Relaxed surfaces of MnNb2 (I4/mmm)

Miller indices refer to the conventional cell with roughly a = 3.2 Å, c = 9.6 Å. A slab's termination, or an adsorbate's site, needn't be the most stable one. Unless it was free, the lattice is the bulk crystal's, which may come from another functional.

A (103) slab (7 Mn and 14 Nb atoms), relaxed in r2SCAN:
21
Lattice="3.107 0 0 -1.5535 6.7219 0 0 0 28.3637" pbc="T T F"
Nb 0 4.521 7.391
Nb 0 0.345 7.502
Mn 1.554 2.423 7.743
Mn 1.554 0.243 9.673
Nb 0 2.433 9.671
Nb 1.554 4.856 9.73
Nb 0 0.254 11.869
Mn 0 4.83 11.937
Nb 1.554 2.672 12.023
Nb 1.554 4.837 14.108
Mn 0 2.673 14.182
Nb 1.554 0.508 14.256
Nb 1.553 2.674 16.341
Mn 0 0.515 16.426
Nb 0 5.092 16.495
Nb 1.553 0.489 18.633
Nb 0 2.912 18.693
Mn 1.553 5.102 18.691
Mn 1.553 2.923 20.621
Nb 0 5.001 20.862
Nb 0 0.824 20.973

A (110) slab (7 Mn and 14 Nb atoms), relaxed in r2SCAN:
21
Lattice="4.394 0 0 -2.197 4.8439 0 0 0 27.962" pbc="T T F"
Nb 2.197 1.467 7.411
Nb 0 3.377 7.411
Mn 0 0 7.641
Mn 2.197 0 9.565
Nb 0 1.517 9.575
Nb 2.197 3.327 9.575
Mn 0 0 11.804
Nb 2.197 1.503 11.787
Nb 0 3.34 11.787
Mn 2.197 0 13.981
Nb 0 1.505 13.981
Nb 2.197 3.339 13.981
Mn 0 0 16.158
Nb 2.197 1.503 16.175
Nb 0 3.34 16.175
Mn 2.197 0 18.397
Nb 0 1.517 18.387
Nb 2.197 3.327 18.387
Mn 0 0 20.321
Nb 2.197 1.467 20.55
Nb 0 3.377 20.55

A (101) slab (5 Mn and 10 Nb atoms), relaxed in r2SCAN:
15
Lattice="3.107 0 0 -1.5535 5.0869 0 0 0 28.6528" pbc="T T F"
Nb 1.554 0.678 7.497
Mn 1.553 4.276 8.554
Nb 0 2.238 9.296
Nb 1.554 0.046 10.381
Mn 1.553 3.181 11.371
Nb 0 1.308 12.381
Nb 0 4.162 13.309
Mn 1.554 2.24 14.326
Nb 0 0.319 15.343
Nb 0 3.173 16.272
Mn 1.554 1.3 17.282
Nb 1.553 4.435 18.271
Nb 0 2.243 19.356
Mn 1.554 0.205 20.098
Nb 1.553 3.803 21.156

A (105) slab (10 Mn and 20 Nb atoms), relaxed in r2SCAN:
30
Lattice="3.107 0 0 -1.5535 9.1541 0 0 0 30.4892" pbc="T T F"
Nb 0.002 1.902 7.548
Mn 1.556 3.773 8.138
Nb 0.002 5.865 8.234
Nb 1.555 8.27 8.923
Mn 1.555 1.225 9.491
Nb 0.002 3.366 10.069
Nb 1.555 5.693 10.645
Mn 0.001 7.749 11.048
Nb 0.002 0.679 11.556
Nb 1.555 3.005 12.372
Mn 0.001 5.137 12.78
Nb 1.554 7.229 13.213
Nb 1.554 0.362 13.957
Mn 0 2.488 14.438
Nb 1.554 4.614 14.887
Nb 0 6.884 15.602
Mn 1.553 9.01 16.051
Nb 1.553 1.981 16.532
Nb -0.001 4.268 17.276
Mn 1.553 6.361 17.709
Nb -0.001 8.492 18.118
Nb -0.002 1.664 18.933
Mn 1.552 3.749 19.441
Nb -0.002 5.805 19.844
Nb 1.552 8.131 20.421
Mn 1.552 1.119 20.998
Nb -0.002 3.227 21.566
Nb 1.552 5.632 22.256
Mn -0.002 7.724 22.351
Nb -0.002 0.442 22.941

A (112) slab (8 Mn and 16 Nb atoms), relaxed in r2SCAN:
24
Lattice="4.394 0 0 0 5.3189 0 0 0 30.0302" pbc="T T F"
Nb 0 3.138 7.58
Mn 2.197 4.371 8.287
Nb 0 0.482 8.634
Nb 2.197 2.117 9.299
Mn 0 3.485 9.979
Nb 2.197 4.853 10.636
Nb 0 1.215 11.376
Mn 2.197 2.579 12.027
Nb 0 3.953 12.645
Nb 2.197 0.32 13.393
Mn 0 1.688 14.024
Nb 2.197 3.057 14.637
Nb 0 4.732 15.393
Mn 2.197 0.782 16.006
Nb 0 2.151 16.638
Nb 2.197 3.836 17.385
Mn 0 5.21 18.003
Nb 2.197 1.255 18.654
Nb 0 2.936 19.394
Mn 2.197 4.304 20.051
Nb 0 0.353 20.732
Nb 2.197 1.989 21.396
Mn 0 3.419 21.743
Nb 2.197 4.651 22.45

A (102) slab (10 Mn and 20 Nb atoms), relaxed in r2SCAN:
30
Lattice="3.107 0 0 0 11.5095 0 0 0 27.5372" pbc="T T F"
Nb 0 4.914 7.401
Mn 1.554 3.269 8.178
Nb 0 1.184 8.338
Nb 1.554 10.231 8.694
Mn 0 8.279 9.367
Nb 1.554 6.112 9.529
Nb 0 3.707 10.094
Mn 1.554 1.529 10.496
Nb 0 10.981 10.95
Nb 1.554 8.593 11.314
Mn 0 6.476 11.8
Nb 1.554 4.401 12.307
Nb 0 1.978 12.634
Mn 1.554 11.388 13.11
Nb 0 9.283 13.608
Nb 1.554 6.909 13.929
Mn 0 4.804 14.427
Nb 1.554 2.705 14.903
Nb 0 0.282 15.231
Mn 1.554 9.716 15.738
Nb 0 7.599 16.223
Nb 1.554 5.212 16.587
Mn 0 3.154 17.041
Nb 1.554 0.976 17.443
Nb 0 10.081 18.008
Mn 1.554 7.913 18.17
Nb 0 5.961 18.843
Nb 1.554 3.499 19.199
Mn 0 1.414 19.359
Nb 1.554 11.279 20.136

A (213) slab (10 Mn and 20 Nb atoms), relaxed in r2SCAN:
30
Lattice="5.3189 0 0 0.9075 6.888 0 0 0 26.3527" pbc="T T F"
Nb 1.093 6.04 7.511
Nb 3.21 3.68 7.584
Mn 4.42 1.543 7.786
Nb 2.15 1.061 8.648
Nb 0.557 3.389 8.641
Mn 4.479 5.662 8.821
Nb 4.875 0.772 9.965
Mn 3.481 3.049 9.97
Nb 2.114 5.323 9.981
Nb 4.879 4.944 11.235
Mn 2.579 0.357 11.263
Nb 1.237 2.628 11.293
Nb 3.959 2.282 12.512
Mn 2.595 4.562 12.544
Nb 1.229 6.85 12.581
Mn 1.69 1.881 13.809
Nb 5.645 4.161 13.84
Nb 3.964 6.481 13.771
Nb 4.725 1.499 15.117
Nb 3.049 3.815 15.06
Mn 1.707 6.086 15.089
Nb 2.171 1.12 16.372
Mn 0.804 3.394 16.382
Nb 4.729 5.671 16.387
Mn 5.126 0.781 17.532
Nb 3.728 3.054 17.712
Nb 2.135 5.382 17.705
Mn 5.184 4.9 18.566
Nb 3.192 0.403 18.841
Nb 1.075 2.763 18.769

A (114) slab (20 Mn and 40 Nb atoms), relaxed in r2SCAN:
60
Lattice="6.8991 0 0 -2.7985 8.3305 0 0 0 31.0524" pbc="T T F"
Mn 0.019 0.04 7.909
Nb 3.086 3.348 8.21
Nb 1.637 7.51 8.153
Nb 0.244 2.428 8.426
Nb -1.122 6.542 8.439
Mn 4.766 1.593 9.166
Mn 3.379 5.776 9.168
Nb 2.316 0.79 9.492
Nb 0.986 4.958 9.52
Nb 5.173 4.049 9.987
Nb 3.767 8.227 10.115
Mn 2.689 3.216 10.59
Mn 1.278 7.384 10.589
Nb 0.245 2.425 11.247
Nb -1.133 6.547 11.243
Nb 4.416 1.505 11.657
Nb 3.049 5.64 11.665
Mn 1.985 0.672 12.269
Mn 0.599 4.831 12.279
Nb 5.04 4.009 12.89
Nb 3.647 8.18 12.893
Nb 2.337 3.106 13.293
Nb 0.954 7.271 13.284
Mn -0.113 2.285 13.909
Mn -1.502 6.443 13.905
Nb 4.345 1.461 14.514
Nb 2.947 5.624 14.517
Nb 1.663 0.556 14.903
Nb 0.256 4.724 14.911
Mn 4.699 3.898 15.534
Mn 3.308 8.063 15.519
Nb 2.244 3.073 16.15
Nb 0.852 7.236 16.141
Nb -0.439 2.169 16.538
Nb -1.839 6.336 16.535
Mn 4.019 1.345 17.144
Mn 2.609 5.517 17.147
Nb 1.569 0.524 17.759
Nb 0.153 4.689 17.769
Nb 4.36 3.78 18.16
Nb 2.967 7.951 18.162
Mn 1.921 2.958 18.784
Mn 0.509 7.129 18.773
Nb -0.51 2.125 19.396
Nb -1.941 6.32 19.388
Nb 3.661 1.205 19.805
Nb 2.24 5.413 19.809
Mn 1.218 0.414 20.463
Mn -0.17 4.576 20.464
Nb 4.24 3.733 20.938
Nb 2.834 7.911 21.065
Nb 0.122 7.002 21.533
Nb 1.59 2.84 21.56
Mn 6.039 2.037 21.887
Mn 4.627 6.185 21.884
Nb 3.662 1.202 22.626
Nb 2.229 5.418 22.613
Nb 0.82 0.282 22.843
Nb -0.53 4.45 22.9
Mn 3.887 3.59 23.143

A (116) slab (10 Mn and 20 Nb atoms), relaxed in r2SCAN:
30
Lattice="4.394 0 0 0 8.1795 0 0 0 26.6638" pbc="T T F"
Nb 0 3.657 7.497
Nb 0 6.551 7.703
Mn 0 1.131 7.813
Nb 2.197 1.953 8.652
Nb 2.197 4.874 8.813
Mn 2.197 7.437 8.852
Nb 0 0.242 9.988
Mn 0 5.744 10.027
Nb 0 3.096 10.151
Nb 2.197 6.624 11.295
Mn 2.197 3.971 11.384
Nb 2.197 1.318 11.474
Nb 0 4.846 12.596
Mn 0 2.201 12.687
Nb 0 7.714 12.766
Nb 2.197 3.088 13.898
Mn 2.197 0.421 13.977
Nb 2.197 5.956 14.068
Nb 0 1.304 15.19
Mn 0 6.831 15.279
Nb 0 4.178 15.369
Nb 2.197 7.707 16.513
Mn 2.197 5.058 16.637
Nb 2.197 2.381 16.675
Mn 0 3.365 17.812
Nb 0 5.929 17.851
Nb 0 0.669 18.012
Mn 2.197 1.491 18.85
Nb 2.197 4.251 18.961
Nb 2.197 7.145 19.167
